Relaxed structures: BeCu2SnSe4

In BeCu2SnSe4, one Sn atom in 4 was replaced by Ga, Pb or Bi. All runs used one cell of 32 atoms, in which the atoms and the lattice relaxed.

BeCu2SnSe4 (I-4), relaxed in PBEsol (GPAW):
{"group": "I-4", "cell": {"a": 5.564, "c": 10.958}, "sites": [["Be", "2b", 0, 0, 0.5], ["Cu", "2a", 0, 0, 0], ["Cu", "2c", 0, 0.5, 0.25], ["Se", "8g", 0.2229, 0.2531, 0.3878], ["Sn", "2d", 0, 0.5, 0.75]]}

BeCu2SnSe4 (I-4), relaxed in SG4 (VASP):
{"group": "I-4", "cell": {"a": 5.55, "c": 10.918}, "sites": [["Be", "2b", 0, 0, 0.5], ["Cu", "2a", 0, 0, 0], ["Cu", "2c", 0, 0.5, 0.25], ["Se", "8g", 0.2219, 0.2531, 0.3883], ["Sn", "2d", 0, 0.5, 0.75]]}

Ga substituting for Sn in BeCu2SnSe4 (I-4), 1 in 4, relaxed in r2SCAN (VASP):
{"group": "I-4", "cell": {"a": 7.861, "c": 21.975}, "sites": [["Be", "8g", 0.2444, 0.2482, 0.3772], ["Cu", "4e", 0, 0, 0.2487], ["Cu", "4f", 0, 0.5, 0.0016], ["Cu", "8g", 0.2451, 0.7504, 0.3768], ["Ga", "2b", 0, 0, 0.5], ["Se", "8g", 0.0114, 0.765, 0.6814], ["Se", "8g", 0.0117, 0.2646, 0.9316], ["Se", "8g", 0.0129, 0.251, 0.4355], ["Se", "8g", 0.013, 0.7622, 0.1802], ["Sn", "2a", 0, 0, 0], ["Sn", "2c", 0, 0.5, 0.25], ["Sn", "2d", 0, 0.5, 0.75]]}

Ga substituting for Sn in BeCu2SnSe4 (I-4), 1 in 4, relaxed in PBEsol (GPAW):
{"group": "I-4", "cell": {"a": 7.809, "c": 21.917}, "sites": [["Be", "8g", 0.2448, 0.2486, 0.3769], ["Cu", "4e", 0, 0, 0.249], ["Cu", "4f", 0, 0.5, 0.0013], ["Cu", "8g", 0.2456, 0.75, 0.3766], ["Ga", "2b", 0, 0, 0.5], ["Se", "8g", 0.0107, 0.7668, 0.6809], ["Se", "8g", 0.0111, 0.2666, 0.9312], ["Se", "8g", 0.0121, 0.2535, 0.435], ["Se", "8g", 0.0124, 0.7645, 0.18], ["Sn", "2a", 0, 0, 0], ["Sn", "2c", 0, 0.5, 0.25], ["Sn", "2d", 0, 0.5, 0.75]]}

Ga substituting for Sn in BeCu2SnSe4 (I-4), 1 in 4, relaxed in SG4 (VASP):
{"group": "I-4", "cell": {"a": 7.788, "c": 21.835}, "sites": [["Be", "8g", 0.2447, 0.2482, 0.377], ["Cu", "4e", 0, 0, 0.2488], ["Cu", "4f", 0, 0.5, 0.0015], ["Cu", "8g", 0.2453, 0.7498, 0.3767], ["Ga", "2b", 0, 0, 0.5], ["Se", "8g", 0.011, 0.7675, 0.6807], ["Se", "8g", 0.0114, 0.2672, 0.9309], ["Se", "8g", 0.0127, 0.2528, 0.4352], ["Se", "8g", 0.0131, 0.7648, 0.1796], ["Sn", "2a", 0, 0, 0], ["Sn", "2c", 0, 0.5, 0.25], ["Sn", "2d", 0, 0.5, 0.75]]}

Pb substituting for Sn in BeCu2SnSe4 (I-4), 1 in 4, relaxed in r2SCAN (VASP):
{"group": "I-4", "cell": {"a": 7.936, "c": 22.122}, "sites": [["Be", "8g", 0.2466, 0.7515, 0.1257], ["Cu", "4e", 0, 0, 0.2524], ["Cu", "4f", 0, 0.5, 0.0009], ["Cu", "8g", 0.2481, 0.2508, 0.1254], ["Pb", "2b", 0, 0, 0.5], ["Se", "8g", 0.0117, 0.7661, 0.1833], ["Se", "8g", 0.0122, 0.2627, 0.9317], ["Se", "8g", 0.0134, 0.7611, 0.6808], ["Se", "8g", 0.0135, 0.2728, 0.4281], ["Sn", "2a", 0, 0, 0], ["Sn", "2c", 0, 0.5, 0.25], ["Sn", "2d", 0, 0.5, 0.75]]}

Pb substituting for Sn in BeCu2SnSe4 (I-4), 1 in 4, relaxed in PBEsol (GPAW):
{"group": "I-4", "cell": {"a": 7.881, "c": 22.035}, "sites": [["Be", "8g", 0.2461, 0.7517, 0.1256], ["Cu", "4e", 0, 0, 0.2523], ["Cu", "4f", 0, 0.5, 0.0002], ["Cu", "8g", 0.2491, 0.2507, 0.1256], ["Pb", "2b", 0, 0, 0.5], ["Se", "8g", 0.0105, 0.7682, 0.1828], ["Se", "8g", 0.0111, 0.2648, 0.9311], ["Se", "8g", 0.013, 0.2749, 0.428], ["Se", "8g", 0.0132, 0.7633, 0.6804], ["Sn", "2a", 0, 0, 0], ["Sn", "2c", 0, 0.5, 0.25], ["Sn", "2d", 0, 0.5, 0.75]]}

Pb substituting for Sn in BeCu2SnSe4 (I-4), 1 in 4, relaxed in SG4 (VASP):
{"group": "I-4", "cell": {"a": 7.862, "c": 21.968}, "sites": [["Be", "8g", 0.2458, 0.7518, 0.1256], ["Cu", "4e", 0, 0, 0.2525], ["Cu", "4f", 0, 0.5, 0.0001], ["Cu", "8g", 0.249, 0.2507, 0.1257], ["Pb", "2b", 0, 0, 0.5], ["Se", "8g", 0.0108, 0.7691, 0.1827], ["Se", "8g", 0.0115, 0.2652, 0.9309], ["Se", "8g", 0.0135, 0.2759, 0.4276], ["Se", "8g", 0.0139, 0.7636, 0.68], ["Sn", "2a", 0, 0, 0], ["Sn", "2c", 0, 0.5, 0.25], ["Sn", "2d", 0, 0.5, 0.75]]}

Bi substituting for Sn in BeCu2SnSe4 (I-4), 1 in 4, relaxed in r2SCAN (VASP):
{"group": "I-4", "cell": {"a": 7.94, "c": 22.195}, "sites": [["Be", "8g", 0.2422, 0.752, 0.1264], ["Bi", "2b", 0, 0, 0.5], ["Cu", "4e", 0, 0, 0.2535], ["Cu", "4f", 0, 0.5, 0.5007], ["Cu", "8g", 0.2484, 0.7499, 0.3745], ["Se", "8g", 0.0091, 0.768, 0.1844], ["Se", "8g", 0.0119, 0.2617, 0.9312], ["Se", "8g", 0.0145, 0.2803, 0.4271], ["Se", "8g", 0.0153, 0.7606, 0.6803], ["Sn", "2a", 0, 0, 0], ["Sn", "2c", 0, 0.5, 0.25], ["Sn", "2d", 0, 0.5, 0.75]]}

Bi substituting for Sn in BeCu2SnSe4 (I-4), 1 in 4, relaxed in PBEsol (GPAW):
{"group": "I-4", "cell": {"a": 7.883, "c": 22.103}, "sites": [["Be", "8g", 0.2423, 0.7519, 0.1264], ["Bi", "2b", 0, 0, 0.5], ["Cu", "4e", 0, 0, 0.2533], ["Cu", "4f", 0, 0.5, 0.5015], ["Cu", "8g", 0.2491, 0.7509, 0.3744], ["Se", "8g", 0.0079, 0.7695, 0.1837], ["Se", "8g", 0.0116, 0.2634, 0.9307], ["Se", "8g", 0.0135, 0.2813, 0.4272], ["Se", "8g", 0.0151, 0.7628, 0.68], ["Sn", "2a", 0, 0, 0], ["Sn", "2c", 0, 0.5, 0.25], ["Sn", "2d", 0, 0.5, 0.75]]}

Bi substituting for Sn in BeCu2SnSe4 (I-4), 1 in 4, relaxed in SG4 (VASP):
{"group": "I-4", "cell": {"a": 7.864, "c": 22.02}, "sites": [["Be", "8g", 0.2416, 0.752, 0.1263], ["Bi", "2b", 0, 0, 0.5], ["Cu", "4e", 0, 0, 0.2537], ["Cu", "4f", 0, 0.5, 0.5018], ["Cu", "8g", 0.2487, 0.7506, 0.3744], ["Se", "8g", 0.0082, 0.7704, 0.1837], ["Se", "8g", 0.0118, 0.2636, 0.9303], ["Se", "8g", 0.014, 0.2828, 0.427], ["Se", "8g", 0.0158, 0.7631, 0.6795], ["Sn", "2a", 0, 0, 0], ["Sn", "2c", 0, 0.5, 0.25], ["Sn", "2d", 0, 0.5, 0.75]]}
